Relaxed crystal structures

Ca5Y3Se8 (R-3m), relaxed in r2SCAN+rVV10:
{"group": "R-3m", "cell": {"a": 8.214, "c": 20.277}, "sites": [["Ca", "3a", 0, 0, 0], ["Ca", "3b", 0, 0, 0.5], ["Ca", "9d", 0.5, 0, 0.5], ["Y", "9e", 0.5, 0, 0], ["Se", "6c", 0, 0, 0.2512], ["Se", "18h", 0.1656, 0.8344, 0.5845]]}

Li5Hf3Se8 (R-3m), relaxed in r2SCAN+rVV10:
{"group": "R-3m", "cell": {"a": 7.587, "c": 19.057}, "sites": [["Li", "3a", 0, 0, 0], ["Li", "3b", 0, 0, 0.5], ["Li", "9d", 0.5, 0, 0.5], ["Hf", "9e", 0.5, 0, 0], ["Se", "6c", 0, 0, 0.2505], ["Se", "18h", 0.1647, 0.8353, 0.5859]]}

Li5Zr3Se8 (R-3m), relaxed in r2SCAN+rVV10:
{"group": "R-3m", "cell": {"a": 7.637, "c": 19.102}, "sites": [["Li", "3a", 0, 0, 0], ["Li", "3b", 0, 0, 0.5], ["Li", "9d", 0.5, 0, 0.5], ["Zr", "9e", 0.5, 0, 0], ["Se", "6c", 0, 0, 0.2495], ["Se", "18h", 0.1652, 0.8348, 0.5852]]}

Li3Sc5Se8 (R-3m), relaxed in r2SCAN+rVV10:
{"group": "R-3m", "cell": {"a": 7.661, "c": 18.901}, "sites": [["Li", "9d", 0.5, 0, 0.5], ["Sc", "3a", 0, 0, 0], ["Sc", "3b", 0, 0, 0.5], ["Sc", "9e", 0.5, 0, 0], ["Se", "6c", 0, 0, 0.2514], ["Se", "18h", 0.1664, 0.8336, 0.0837]]}

Ca5Y3S8 (R-3m), relaxed in r2SCAN+rVV10:
{"group": "R-3m", "cell": {"a": 7.888, "c": 19.47}, "sites": [["Ca", "3a", 0, 0, 0], ["Ca", "3b", 0, 0, 0.5], ["Ca", "9d", 0.5, 0, 0.5], ["Y", "9e", 0.5, 0, 0], ["S", "6c", 0, 0, 0.2515], ["S", "18h", 0.1653, 0.8347, 0.5846]]}

Li5Hf3Se8 (P4332), relaxed in r2SCAN+rVV10:
{"group": "P4_332", "cell": {"a": 10.839}, "sites": [["Li", "4a", 0.125, 0.125, 0.125], ["Li", "4b", 0.625, 0.625, 0.625], ["Li", "12d", 0.125, 0.6363, 0.6137], ["Hf", "12d", 0.125, 0.3762, 0.8738], ["Se", "8c", 0.3734, 0.3734, 0.3734], ["Se", "24e", 0.1177, 0.1285, 0.378]]}
